Relaxed structures from a DFT study of Rh on Ga's site in InGaZnO4 (P2/m)

They can include metastable forms and reference structures, such as a clean host or a free molecule. Learned potentials proposed many of the starting structures, and made any amorphous part.

A periodic cell (Ga23In24O96RhZn24, charge +1, net moment 1 μB), relaxed in HSE06:
168
Lattice="-6.6269 -7.6318 8.5523 -6.6422 7.5823 -8.6074 -3.3892 -9.5682 -8.6349" pbc="T T T"
O -9.888 -2.03 -14.938
O -13.345 -5.807 -12.824
O -6.697 -5.785 -12.789
O -8.342 -2.942 -12.783
O -10.055 -0.098 -12.804
O -10.002 -5.782 -12.674
O -11.648 -2.931 -12.693
O -8.322 2.807 -12.679
In -11.68 -4.85 -11.681
In -8.353 -4.841 -11.664
In -10.012 -1.997 -11.659
In -6.687 -1.963 -11.662
In -8.341 0.895 -11.675
O -11.721 -6.769 -10.685
O -6.71 -3.882 -10.668
O -8.375 -1.019 -10.689
O -10.014 -3.889 -10.557
O -8.353 -6.74 -10.55
Ga -13.35 -9.625 -8.651
Zn -11.686 -6.743 -8.704
Zn -5.076 -6.673 -8.712
Zn -6.701 -3.84 -8.685
Zn -8.346 -0.999 -8.694
Ga -6.705 -9.585 -8.619
Ga -8.376 -6.729 -8.612
Ga -10.025 -3.88 -8.612
Ga -5.036 -0.994 -8.603
Ga -6.68 1.849 -8.603
Ga -8.32 4.693 -8.596
O -13.433 -7.73 -8.382
O -6.752 -7.698 -8.381
O -8.409 -4.847 -8.414
O -10.058 -1.998 -8.433
O -6.709 3.729 -8.397
O -9.975 -7.655 -8.313
O -11.626 -4.806 -8.318
O -4.987 -4.754 -8.296
O -6.638 -1.906 -8.307
O -8.281 0.934 -8.304
O -13.352 -9.651 -6.48
O -6.721 -9.595 -6.451
O -8.404 -6.732 -6.46
O -10.05 -3.885 -6.465
O -11.689 -1.043 -6.47
O -9.942 -9.55 -6.367
O -15.114 -6.815 -6.439
O -11.618 -6.7 -6.37
O -13.262 -3.848 -6.368
O -3.41 -3.829 -6.433
O -5.056 -1.004 -6.439
O -6.699 1.833 -6.436
O -8.339 4.672 -6.429
O -4.994 -6.566 -6.336
O -6.638 -3.78 -6.34
O -8.274 -0.954 -6.339
O -9.911 1.885 -6.334
O -4.907 4.725 -6.299
Ga -14.9 -10.621 -6.157
Ga -8.33 -10.522 -6.168
Ga -9.998 -7.668 -6.165
Rh -3.438 -7.697 -6.184
Ga -11.645 -4.814 -6.164
Zn -11.638 -10.56 -6.091
Zn -5.053 -10.564 -6.059
Zn -13.296 -7.731 -6.1
Zn -6.726 -7.662 -6.068
Zn -8.343 -4.793 -6.067
Ga -5.021 -4.688 -6.106
Zn -9.983 -1.951 -6.066
Ga -6.663 -1.904 -6.127
Ga -8.299 0.922 -6.134
Zn -3.347 -1.893 -6.035
Zn -4.994 0.927 -6.035
Zn -6.635 3.757 -6.026
O -8.343 -10.523 -4.225
O -10.004 -7.673 -4.227
O -11.65 -4.82 -4.226
O -5.017 -4.769 -4.181
O -13.294 -1.968 -4.221
O -6.658 -1.927 -4.185
O -8.301 0.914 -4.188
O -9.992 -13.381 -4.12
O -11.635 -10.53 -4.106
O -13.306 -7.675 -4.13
O -6.654 -7.641 -4.097
O -8.302 -4.786 -4.086
O -9.948 -1.934 -4.08
O -11.597 0.908 -4.092
O -3.319 -1.909 -4.05
O -4.964 0.94 -4.047
In -11.664 -12.446 -3.115
In -8.351 -12.429 -3.128
In -9.997 -9.575 -3.102
In -6.683 -9.567 -3.091
In -11.653 -6.723 -3.11
In -8.337 -6.706 -3.098
In -5.035 -6.69 -3.058
In -13.297 -3.873 -3.108
In -9.98 -3.856 -3.091
In -6.668 -3.831 -3.063
In -3.346 -3.827 -3.052
In -11.623 -1.007 -3.092
In -8.307 -0.987 -3.066
In -4.991 -0.974 -3.051
In -1.672 -0.969 -3.052
In -9.954 1.856 -3.096
In -6.64 1.871 -3.046
In -3.318 1.883 -3.049
O -11.679 -14.371 -2.119
O -6.72 -11.494 -2.09
O -8.354 -8.625 -2.104
O -10.009 -5.776 -2.103
O -3.373 -5.76 -2.08
O -11.655 -2.923 -2.098
O -5.018 -2.889 -2.056
O -6.663 -0.041 -2.053
O -8.377 -14.353 -1.99
O -9.983 -11.491 -1.984
O -11.655 -8.625 -1.998
O -5.024 -8.608 -1.963
O -13.306 -5.777 -1.999
O -6.672 -5.745 -1.959
O -8.315 -2.891 -1.955
O -1.674 -2.871 -1.932
O -9.961 -0.026 -1.949
O -3.308 -0.011 -1.917
Ga -8.379 -14.351 -0.101
Zn -6.689 -11.474 -0.107
Zn -8.329 -8.612 -0.117
Zn -9.975 -5.766 -0.118
Zn -3.344 -5.739 -0.087
Zn -11.613 -2.93 -0.115
Zn -4.985 -2.877 -0.073
Zn -13.251 -0.11 -0.134
Zn -6.63 -0.027 -0.07
Ga -10.014 -11.475 -0.05
Ga -5.03 -8.613 -0.016
Ga -6.672 -5.754 -0.015
Ga -8.317 -2.903 -0.014
O -10.049 -9.597 0.145
O -11.695 -6.747 0.148
O -8.413 -12.494 0.218
O -5.061 -6.729 0.178
O -6.702 -3.872 0.19
O -8.349 -1.02 0.19
O -1.706 -1.002 0.244
O -9.991 -15.288 0.324
O -6.629 -9.539 0.282
O -8.268 -6.679 0.284
O -9.908 -3.835 0.285
O -3.279 -3.804 0.31
O -11.546 -0.993 0.289
O -4.914 -0.937 0.327
O -6.687 -5.769 2.147
O -8.334 -2.92 2.147
O -8.252 -8.572 2.241
O -9.899 -5.733 2.248
O -4.905 -2.837 2.272
Ga -6.645 -9.544 2.442
Ga -8.285 -6.694 2.435
Zn -8.349 -12.368 2.51
Zn -4.983 -6.691 2.526
Ga -9.918 -3.862 2.451
Zn -6.624 -3.832 2.525
Ga -3.304 -3.821 2.47
O -8.298 -6.7 4.384
In -6.638 -5.739 5.476
O -6.653 -7.643 6.513

A periodic cell (Ga23In24O96RhZn24, charge +2), relaxed in HSE06:
168
Lattice="-6.6269 -7.6318 8.5523 -6.6422 7.5823 -8.6074 -3.3892 -9.5682 -8.6349" pbc="T T T"
O -9.976 -1.894 -14.898
O -13.34 -5.803 -12.833
O -6.705 -5.784 -12.794
O -8.364 -2.929 -12.811
O -10.024 -0.08 -12.805
O -10.004 -5.788 -12.671
O -11.648 -2.93 -12.692
O -8.307 2.818 -12.672
In -11.681 -4.855 -11.678
In -8.356 -4.845 -11.668
In -6.684 -1.961 -11.655
In -8.319 0.906 -11.654
In -10.013 -2 -11.645
O -11.726 -6.777 -10.684
O -6.71 -3.888 -10.668
O -8.37 -1.021 -10.693
O -10.009 -3.893 -10.563
O -8.345 -6.747 -10.55
Zn -11.671 -6.735 -8.707
Zn -5.064 -6.711 -8.745
Zn -6.696 -3.857 -8.682
Zn -8.338 -1.005 -8.69
Ga -13.365 -9.612 -8.639
Ga -6.719 -9.594 -8.625
Ga -8.37 -6.733 -8.615
Ga -10.016 -3.879 -8.612
Ga -5.035 -1 -8.597
Ga -6.677 1.85 -8.593
Ga -8.321 4.698 -8.594
O -6.739 -7.704 -8.36
O -8.404 -4.854 -8.415
O -10.053 -1.998 -8.448
O -6.713 3.732 -8.394
O -13.438 -7.71 -8.348
O -9.968 -7.658 -8.311
O -11.617 -4.804 -8.319
O -6.632 -1.925 -8.307
O -8.279 0.931 -8.312
O -4.981 -4.811 -8.218
O -13.35 -9.635 -6.47
O -8.397 -6.731 -6.457
O -10.038 -3.876 -6.468
O -11.677 -1.039 -6.477
O -9.953 -9.551 -6.371
O -6.757 -9.617 -6.449
O -11.592 -6.684 -6.366
O -13.237 -3.83 -6.371
O -3.395 -3.834 -6.429
O -5.058 -1.01 -6.442
O -6.701 1.832 -6.438
O -8.34 4.671 -6.432
O -15.096 -6.807 -6.326
O -4.923 -6.714 -6.306
O -6.633 -3.793 -6.338
O -8.27 -0.958 -6.348
O -9.907 1.883 -6.338
O -4.921 4.737 -6.298
Ga -14.892 -10.612 -6.166
Ga -8.36 -10.541 -6.167
Ga -9.987 -7.67 -6.158
Rh -3.362 -7.652 -6.162
Ga -11.626 -4.8 -6.153
Zn -11.638 -10.566 -6.086
Zn -13.217 -7.735 -6.077
Zn -8.344 -4.794 -6.062
Ga -5.01 -4.685 -6.122
Zn -9.976 -1.946 -6.06
Ga -6.663 -1.91 -6.127
Ga -8.298 0.916 -6.137
Zn -5.122 -10.586 -6.041
Zn -6.773 -7.714 -6.05
Zn -3.347 -1.885 -6.038
Zn -4.997 0.923 -6.038
Zn -6.641 3.751 -6.021
O -8.357 -10.523 -4.22
O -10 -7.676 -4.221
O -11.646 -4.808 -4.216
O -5.013 -4.805 -4.218
O -13.292 -1.961 -4.221
O -6.662 -1.935 -4.188
O -8.301 0.904 -4.188
O -10 -13.375 -4.134
O -11.638 -10.528 -4.101
O -13.292 -7.67 -4.121
O -6.651 -7.645 -4.096
O -8.307 -4.788 -4.083
O -9.948 -1.929 -4.074
O -3.321 -1.915 -4.055
O -11.595 0.907 -4.105
O -4.968 0.932 -4.049
In -8.354 -12.426 -3.151
In -11.669 -12.45 -3.131
In -10.001 -9.578 -3.085
In -6.687 -9.57 -3.081
In -11.642 -6.718 -3.097
In -8.339 -6.706 -3.091
In -13.287 -3.86 -3.089
In -9.979 -3.849 -3.078
In -6.672 -3.837 -3.076
In -3.342 -3.828 -3.056
In -11.625 -1 -3.102
In -8.311 -0.989 -3.055
In -4.995 -0.981 -3.054
In -1.676 -0.967 -3.062
In -9.948 1.853 -3.121
In -3.324 1.878 -3.061
In -5.036 -6.693 -3.046
In -6.64 1.865 -3.043
O -11.674 -14.378 -2.131
O -6.726 -11.5 -2.09
O -8.354 -8.627 -2.098
O -10.005 -5.769 -2.094
O -3.371 -5.757 -2.087
O -11.653 -2.898 -2.078
O -5.019 -2.909 -2.073
O -6.667 -0.048 -2.052
O -8.37 -14.348 -2.029
O -9.997 -11.516 -1.963
O -11.653 -8.626 -1.991
O -5.018 -8.606 -1.971
O -13.297 -5.768 -1.992
O -6.67 -5.743 -1.965
O -8.315 -2.89 -1.952
O -1.675 -2.859 -1.927
O -9.986 -0.019 -1.929
O -3.309 -0.014 -1.918
Ga -8.343 -14.332 -0.172
Zn -6.673 -11.467 -0.108
Zn -8.331 -8.614 -0.112
Zn -9.982 -5.761 -0.109
Zn -3.34 -5.738 -0.088
Zn -11.627 -2.914 -0.097
Zn -4.991 -2.886 -0.088
Zn -6.64 -0.029 -0.071
Ga -10.01 -11.494 -0.037
Ga -5.023 -8.611 -0.015
Ga -6.674 -5.753 -0.019
Ga -8.324 -2.9 -0.014
O -10.051 -9.616 0.15
O -8.399 -12.509 0.249
O -11.695 -6.753 0.151
O -5.06 -6.726 0.168
O -6.71 -3.871 0.191
O -8.37 -1.014 0.193
O -9.93 -15.253 0.345
O -6.624 -9.534 0.276
O -8.272 -6.677 0.283
O -9.922 -3.823 0.291
O -3.282 -3.799 0.31
O -1.703 -0.988 0.269
O -4.926 -0.948 0.315
O -11.593 -0.954 0.372
O -6.688 -5.773 2.145
O -8.342 -2.917 2.147
O -8.25 -8.573 2.235
O -9.905 -5.73 2.242
O -4.913 -2.846 2.274
Ga -6.634 -9.527 2.441
Ga -8.291 -6.693 2.421
Ga -9.927 -3.86 2.445
Zn -8.313 -12.296 2.532
Zn -4.979 -6.687 2.511
Zn -6.632 -3.836 2.508
Ga -3.307 -3.826 2.46
O -8.306 -6.702 4.373
In -6.642 -5.739 5.434
O -6.658 -7.626 6.504
Zn -6.634 -7.663 8.442

A periodic cell (Ga23In24O96RhZn24, charge -1, net moment 1 μB), relaxed in HSE06:
168
Lattice="-6.6269 -7.6318 8.5523 -6.6422 7.5823 -8.6074 -3.3892 -9.5682 -8.6349" pbc="T T T"
O -9.868 -2.242 -15.043
O -13.355 -5.81 -12.806
O -6.684 -5.786 -12.773
O -8.331 -2.945 -12.771
O -9.995 -5.766 -12.692
O -11.656 -2.934 -12.692
O -8.331 2.811 -12.678
In -11.677 -4.84 -11.694
In -8.354 -4.831 -11.665
In -10.019 -1.981 -11.683
In -6.691 -1.959 -11.666
In -8.378 0.876 -11.733
O -11.694 -6.748 -10.697
O -6.724 -3.867 -10.666
O -8.374 -1.018 -10.682
O -8.369 -6.723 -10.557
O -10.015 -3.875 -10.556
Zn -11.688 -6.753 -8.705
Zn -6.707 -3.817 -8.681
Zn -8.355 -0.984 -8.705
Ga -6.711 -9.588 -8.61
Ga -15.014 -6.767 -8.558
Ga -8.379 -6.733 -8.61
Zn -5.074 -6.646 -8.609
Ga -10.029 -3.879 -8.615
Ga -5.033 -0.979 -8.61
Ga -6.685 1.854 -8.618
Ga -8.331 4.69 -8.592
O -13.372 -7.78 -8.5
O -6.782 -7.714 -8.435
O -8.412 -4.844 -8.415
O -4.986 -4.678 -8.39
O -10.06 -1.994 -8.411
O -6.709 3.729 -8.395
O -9.974 -7.667 -8.328
O -11.629 -4.806 -8.32
O -6.643 -1.872 -8.305
O -8.284 0.944 -8.289
O -14.906 -6.702 -6.599
O -13.347 -9.663 -6.495
O -6.721 -9.595 -6.459
O -8.411 -6.739 -6.467
O -10.051 -3.893 -6.463
O -11.692 -1.029 -6.456
O -9.938 -9.554 -6.354
O -11.604 -6.709 -6.376
O -5.167 -6.447 -6.425
O -13.254 -3.832 -6.358
O -3.416 -3.819 -6.434
O -5.052 -0.988 -6.431
O -6.696 1.842 -6.43
O -8.355 4.663 -6.429
O -6.649 -3.742 -6.349
O -8.281 -0.939 -6.325
O -9.924 1.888 -6.326
O -4.87 4.699 -6.307
Ga -8.32 -10.521 -6.161
Rh -3.555 -7.767 -6.221
Ga -9.997 -7.672 -6.171
Ga -11.654 -4.827 -6.177
Ga -14.892 -10.637 -6.147
Zn -11.643 -10.561 -6.096
Zn -5.009 -10.538 -6.072
Zn -13.342 -7.713 -6.118
Zn -6.679 -7.638 -6.077
Zn -8.33 -4.802 -6.083
Ga -5.032 -4.673 -6.096
Zn -9.99 -1.955 -6.074
Ga -6.664 -1.882 -6.135
Ga -8.303 0.939 -6.129
Zn -3.341 -1.898 -6.033
Zn -4.989 0.941 -6.031
Zn -6.629 3.781 -6.046
O -8.336 -10.536 -4.224
O -10.005 -7.673 -4.228
O -3.448 -7.698 -4.155
O -11.652 -4.835 -4.235
O -5.018 -4.747 -4.163
O -13.291 -1.965 -4.206
O -6.651 -1.92 -4.19
O -8.302 0.933 -4.19
O -9.988 -13.394 -4.075
O -11.644 -10.537 -4.111
O -13.304 -7.686 -4.127
O -6.67 -7.65 -4.089
O -8.296 -4.79 -4.095
O -9.956 -1.945 -4.09
O -3.31 -1.902 -4.045
O -11.606 0.913 -4.049
O -4.952 0.955 -4.046
In -11.661 -12.443 -3.072
In -8.35 -12.439 -3.063
In -9.996 -9.573 -3.131
In -6.683 -9.569 -3.097
In -11.664 -6.728 -3.117
In -8.334 -6.712 -3.103
In -5.028 -6.702 -3.081
In -13.305 -3.886 -3.123
In -9.978 -3.866 -3.111
In -6.663 -3.833 -3.058
In -11.621 -1.014 -3.053
In -8.301 -0.987 -3.098
In -4.984 -0.967 -3.056
In -6.637 1.882 -3.061
In -3.346 -3.826 -3.05
In -1.664 -0.968 -3.018
In -9.962 1.864 -3.035
In -3.31 1.892 -3.009
O -11.696 -14.356 -2.074
O -6.701 -11.481 -2.088
O -8.36 -8.627 -2.105
O -10.008 -5.784 -2.111
O -3.376 -5.755 -2.076
O -11.652 -2.962 -2.114
O -5.019 -2.877 -2.052
O -6.661 -0.036 -2.069
O -9.987 -11.444 -2.013
O -11.651 -8.622 -1.999
O -13.318 -5.788 -2.005
O -6.669 -5.75 -1.963
O -8.311 -2.897 -1.97
O -9.92 -0.055 -1.988
O -8.361 -14.344 -1.931
O -5.042 -8.617 -1.943
O -1.674 -2.889 -1.932
O -3.324 -0.017 -1.923
Zn -6.698 -11.467 -0.099
Ga -10.01 -11.441 -0.066
Zn -8.322 -8.605 -0.122
Zn -9.961 -5.775 -0.125
Zn -3.35 -5.739 -0.093
Zn -11.593 -2.951 -0.123
Zn -4.984 -2.88 -0.068
Zn -6.622 -0.031 -0.086
Ga -5.036 -8.609 -0.013
Ga -6.667 -5.758 -0.017
Ga -8.303 -2.916 -0.025
Zn -13.228 -0.126 -0.034
Ga -9.93 -0.075 -0.039
O -8.423 -12.419 0.113
O -11.693 -6.733 0.147
O -10.045 -9.561 0.154
O -5.061 -6.728 0.185
O -6.695 -3.882 0.176
O -11.481 -1.036 0.176
O -8.317 -1.042 0.184
O -1.738 -1.023 0.196
O -10.019 -15.305 0.267
O -6.632 -9.528 0.297
O -8.259 -6.679 0.282
O -9.883 -3.855 0.273
O -3.288 -3.812 0.305
O -4.923 -0.946 0.327
O -6.684 -5.766 2.156
O -8.316 -2.933 2.154
O -8.246 -8.56 2.263
O -9.88 -5.74 2.259
O -4.912 -2.842 2.274
Zn -8.352 -12.424 2.49
Ga -6.643 -9.543 2.458
Ga -8.271 -6.693 2.482
Ga -9.895 -3.872 2.472
Ga -3.31 -3.82 2.493
Zn -4.988 -6.686 2.576
Zn -6.617 -3.837 2.579
O -8.282 -6.69 4.423
In -6.628 -5.736 5.594
O -6.65 -7.671 6.554

A periodic cell (Ga23In24O96RhZn24, charge +2), relaxed in HSE06:
168
Lattice="-6.6269 -7.6318 8.5523 -6.6422 7.5823 -8.6074 -3.3892 -9.5682 -8.6349" pbc="T T T"
O -9.977 -1.895 -14.9
O -13.341 -5.804 -12.835
O -6.706 -5.784 -12.797
O -8.365 -2.929 -12.813
O -10.024 -0.081 -12.808
O -10.005 -5.788 -12.673
O -11.648 -2.93 -12.694
O -8.308 2.817 -12.674
In -11.682 -4.856 -11.68
In -8.357 -4.845 -11.67
In -6.685 -1.962 -11.658
In -8.32 0.906 -11.656
In -10.013 -2 -11.647
O -11.727 -6.777 -10.686
O -6.711 -3.888 -10.67
O -8.371 -1.021 -10.695
O -8.346 -6.747 -10.552
O -10.009 -3.894 -10.565
Zn -11.671 -6.736 -8.709
Zn -5.065 -6.711 -8.748
Zn -6.697 -3.858 -8.684
Zn -8.339 -1.006 -8.692
Ga -13.366 -9.612 -8.641
Ga -6.719 -9.595 -8.627
Ga -8.371 -6.733 -8.618
Ga -10.017 -3.88 -8.615
Ga -5.036 -1 -8.6
Ga -6.678 1.849 -8.596
Ga -8.321 4.698 -8.596
O -10.054 -1.998 -8.45
O -13.438 -7.711 -8.351
O -6.74 -7.705 -8.362
O -8.405 -4.854 -8.417
O -6.713 3.732 -8.397
O -9.969 -7.658 -8.313
O -11.618 -4.804 -8.321
O -6.633 -1.926 -8.31
O -8.28 0.931 -8.315
O -4.982 -4.811 -8.22
O -13.35 -9.635 -6.472
O -6.757 -9.618 -6.451
O -8.398 -6.732 -6.46
O -10.039 -3.877 -6.47
O -11.678 -1.039 -6.479
O -9.954 -9.551 -6.373
O -11.592 -6.684 -6.368
O -13.238 -3.83 -6.374
O -3.395 -3.835 -6.431
O -8.271 -0.958 -6.35
O -5.058 -1.01 -6.444
O -6.702 1.831 -6.441
O -8.34 4.67 -6.434
O -15.097 -6.807 -6.329
O -4.924 -6.714 -6.308
O -6.633 -3.793 -6.34
O -9.907 1.882 -6.341
O -4.921 4.736 -6.3
Ga -14.893 -10.612 -6.169
Ga -8.361 -10.541 -6.17
Ga -9.987 -7.67 -6.16
Rh -3.363 -7.653 -6.165
Ga -11.627 -4.8 -6.155
Zn -11.638 -10.566 -6.088
Zn -13.218 -7.736 -6.079
Zn -6.774 -7.715 -6.052
Zn -8.344 -4.794 -6.064
Ga -5.011 -4.686 -6.124
Zn -9.976 -1.946 -6.062
Ga -6.663 -1.91 -6.129
Ga -8.299 0.915 -6.139
Zn -5.123 -10.586 -6.043
Zn -3.347 -1.885 -6.04
Zn -4.997 0.922 -6.04
Zn -6.642 3.751 -6.023
O -8.358 -10.524 -4.223
O -10.001 -7.676 -4.224
O -11.646 -4.809 -4.218
O -5.014 -4.806 -4.221
O -13.292 -1.961 -4.224
O -6.662 -1.935 -4.19
O -8.302 0.904 -4.191
O -10 -13.376 -4.136
O -11.638 -10.528 -4.104
O -13.292 -7.67 -4.124
O -6.652 -7.645 -4.099
O -8.307 -4.788 -4.086
O -9.948 -1.93 -4.077
O -3.322 -1.916 -4.057
O -11.595 0.906 -4.108
O -4.969 0.931 -4.052
In -8.354 -12.426 -3.153
In -11.67 -12.45 -3.133
In -10.002 -9.579 -3.088
In -6.688 -9.571 -3.083
In -11.642 -6.718 -3.1
In -8.339 -6.707 -3.093
In -13.288 -3.86 -3.091
In -9.98 -3.85 -3.081
In -6.673 -3.837 -3.079
In -3.342 -3.829 -3.059
In -11.625 -1.001 -3.105
In -8.312 -0.989 -3.058
In -4.996 -0.982 -3.056
In -1.676 -0.968 -3.064
In -9.948 1.853 -3.123
In -3.324 1.878 -3.064
In -5.037 -6.693 -3.048
In -6.64 1.865 -3.045
O -11.675 -14.379 -2.133
O -6.727 -11.5 -2.092
O -8.355 -8.627 -2.101
O -10.006 -5.769 -2.096
O -3.371 -5.758 -2.089
O -11.653 -2.898 -2.081
O -5.02 -2.909 -2.075
O -6.668 -0.048 -2.054
O -8.371 -14.349 -2.031
O -9.997 -11.516 -1.966
O -11.654 -8.627 -1.994
O -5.019 -8.606 -1.973
O -13.297 -5.769 -1.995
O -6.671 -5.743 -1.967
O -8.315 -2.89 -1.955
O -1.675 -2.859 -1.929
O -9.987 -0.019 -1.931
O -3.309 -0.014 -1.92
Ga -8.344 -14.332 -0.174
Zn -6.674 -11.467 -0.11
Zn -8.332 -8.615 -0.114
Zn -9.982 -5.761 -0.112
Zn -3.341 -5.738 -0.091
Zn -11.628 -2.914 -0.1
Zn -4.992 -2.886 -0.09
Zn -6.641 -0.03 -0.073
Ga -10.011 -11.494 -0.039
Ga -5.023 -8.611 -0.018
Ga -6.675 -5.754 -0.021
Ga -8.325 -2.9 -0.016
O -10.051 -9.616 0.147
O -11.696 -6.753 0.149
O -8.4 -12.509 0.247
O -5.061 -6.726 0.166
O -6.71 -3.872 0.189
O -8.37 -1.014 0.191
O -9.931 -15.253 0.342
O -6.625 -9.534 0.273
O -8.272 -6.678 0.28
O -9.922 -3.823 0.289
O -3.282 -3.8 0.307
O -1.704 -0.988 0.267
O -4.927 -0.948 0.312
O -11.593 -0.954 0.369
O -6.689 -5.774 2.142
O -8.343 -2.917 2.145
O -8.251 -8.573 2.233
O -9.906 -5.73 2.24
O -4.913 -2.846 2.272
Ga -6.634 -9.527 2.439
Ga -8.291 -6.693 2.418
Ga -9.927 -3.86 2.443
Zn -8.313 -12.296 2.529
Zn -4.98 -6.687 2.508
Zn -6.633 -3.837 2.505
Ga -3.308 -3.827 2.458
O -8.307 -6.703 4.371
In -6.643 -5.739 5.432
O -6.658 -7.627 6.502
Zn -6.635 -7.664 8.439

A periodic cell (Ga23In24O96RhZn24, charge +1, net moment 1 μB), relaxed in HSE06:
168
Lattice="-6.6269 -7.6318 8.5523 -6.6422 7.5823 -8.6074 -3.3892 -9.5682 -8.6349" pbc="T T T"
O -9.886 -2.029 -14.939
O -13.344 -5.806 -12.824
O -6.695 -5.785 -12.79
O -8.341 -2.942 -12.784
O -10.054 -0.097 -12.805
O -10.001 -5.781 -12.675
O -11.646 -2.93 -12.693
O -8.32 2.808 -12.68
In -11.678 -4.849 -11.682
In -8.351 -4.84 -11.664
In -10.01 -1.996 -11.66
In -6.685 -1.962 -11.663
In -8.339 0.896 -11.675
O -11.719 -6.768 -10.685
O -6.708 -3.882 -10.669
O -8.373 -1.018 -10.689
O -8.351 -6.739 -10.55
O -10.013 -3.889 -10.558
Ga -13.349 -9.625 -8.652
Zn -11.685 -6.742 -8.705
Zn -5.074 -6.673 -8.713
Zn -6.699 -3.839 -8.686
Zn -8.344 -0.998 -8.694
Ga -6.704 -9.584 -8.619
Ga -8.375 -6.728 -8.613
Ga -10.023 -3.879 -8.612
Ga -5.034 -0.993 -8.604
Ga -6.678 1.85 -8.603
Ga -8.319 4.694 -8.597
O -13.431 -7.729 -8.383
O -6.75 -7.697 -8.381
O -8.407 -4.847 -8.415
O -10.056 -1.997 -8.434
O -6.708 3.729 -8.398
O -9.974 -7.654 -8.314
O -11.624 -4.805 -8.318
O -4.985 -4.753 -8.296
O -6.636 -1.905 -8.308
O -8.279 0.935 -8.304
O -13.351 -9.65 -6.48
O -6.719 -9.595 -6.451
O -8.403 -6.731 -6.46
O -10.049 -3.884 -6.466
O -11.688 -1.042 -6.471
O -9.94 -9.549 -6.368
O -15.113 -6.814 -6.44
O -11.616 -6.699 -6.371
O -13.261 -3.848 -6.369
O -3.409 -3.828 -6.434
O -5.055 -1.003 -6.44
O -6.697 1.834 -6.437
O -8.337 4.672 -6.43
O -4.992 -6.566 -6.336
O -6.636 -3.779 -6.341
O -8.273 -0.953 -6.34
O -9.91 1.886 -6.335
O -4.905 4.726 -6.3
Ga -14.899 -10.621 -6.158
Ga -8.329 -10.521 -6.169
Ga -9.996 -7.668 -6.165
Rh -3.436 -7.696 -6.184
Ga -11.643 -4.814 -6.165
Zn -11.636 -10.559 -6.092
Zn -5.052 -10.564 -6.059
Zn -13.295 -7.731 -6.1
Zn -6.724 -7.662 -6.069
Zn -8.342 -4.793 -6.068
Ga -5.02 -4.688 -6.107
Zn -9.982 -1.95 -6.066
Ga -6.661 -1.903 -6.128
Ga -8.298 0.922 -6.134
Zn -3.345 -1.892 -6.036
Zn -4.992 0.927 -6.036
Zn -6.633 3.758 -6.027
O -8.342 -10.522 -4.226
O -10.003 -7.672 -4.227
O -11.649 -4.819 -4.227
O -5.015 -4.769 -4.182
O -13.292 -1.967 -4.222
O -6.656 -1.926 -4.186
O -8.299 0.915 -4.189
O -9.991 -13.38 -4.121
O -11.633 -10.529 -4.107
O -13.305 -7.674 -4.131
O -6.653 -7.641 -4.098
O -8.301 -4.785 -4.087
O -9.947 -1.933 -4.081
O -3.317 -1.908 -4.05
O -11.596 0.908 -4.092
O -4.962 0.94 -4.048
In -11.662 -12.445 -3.116
In -8.35 -12.428 -3.128
In -9.995 -9.574 -3.103
In -6.681 -9.566 -3.092
In -11.651 -6.722 -3.111
In -8.336 -6.706 -3.099
In -5.033 -6.69 -3.059
In -13.295 -3.872 -3.109
In -9.978 -3.856 -3.092
In -6.667 -3.83 -3.064
In -3.345 -3.826 -3.053
In -11.622 -1.007 -3.093
In -8.306 -0.986 -3.067
In -4.989 -0.974 -3.051
In -1.67 -0.968 -3.052
In -9.953 1.857 -3.097
In -6.638 1.872 -3.046
In -3.317 1.884 -3.049
O -11.677 -14.371 -2.119
O -6.718 -11.493 -2.09
O -8.352 -8.624 -2.105
O -10.007 -5.775 -2.103
O -3.372 -5.759 -2.081
O -11.653 -2.922 -2.099
O -5.016 -2.889 -2.057
O -6.662 -0.041 -2.054
O -8.375 -14.352 -1.991
O -9.982 -11.49 -1.984
O -11.653 -8.624 -1.999
O -5.022 -8.607 -1.964
O -13.304 -5.776 -2
O -6.671 -5.744 -1.96
O -8.314 -2.89 -1.956
O -1.673 -2.871 -1.932
O -9.96 -0.025 -1.95
O -3.307 -0.01 -1.918
Ga -8.377 -14.35 -0.101
Ga -10.013 -11.475 -0.05
Zn -6.687 -11.474 -0.107
Zn -8.327 -8.611 -0.118
Zn -9.974 -5.766 -0.118
Zn -3.343 -5.739 -0.088
Zn -11.612 -2.93 -0.116
Zn -4.983 -2.877 -0.074
Zn -13.25 -0.109 -0.134
Zn -6.628 -0.027 -0.071
Ga -5.028 -8.612 -0.017
Ga -6.67 -5.753 -0.016
Ga -8.315 -2.903 -0.015
O -10.047 -9.596 0.144
O -11.693 -6.747 0.147
O -8.412 -12.493 0.217
O -5.06 -6.728 0.177
O -6.701 -3.871 0.189
O -8.347 -1.019 0.189
O -1.705 -1.001 0.244
O -9.99 -15.288 0.324
O -6.628 -9.538 0.281
O -8.267 -6.678 0.284
O -9.906 -3.834 0.284
O -3.278 -3.803 0.309
O -11.545 -0.992 0.288
O -4.912 -0.936 0.326
O -6.686 -5.768 2.146
O -8.332 -2.919 2.147
O -8.25 -8.571 2.241
O -9.897 -5.732 2.247
O -4.904 -2.836 2.271
Ga -6.643 -9.543 2.441
Ga -8.284 -6.693 2.434
Zn -8.348 -12.368 2.509
Zn -4.982 -6.69 2.525
Ga -9.916 -3.861 2.451
Zn -6.622 -3.831 2.524
Ga -3.302 -3.82 2.469
O -8.296 -6.699 4.384
In -6.637 -5.739 5.475
O -6.652 -7.642 6.513
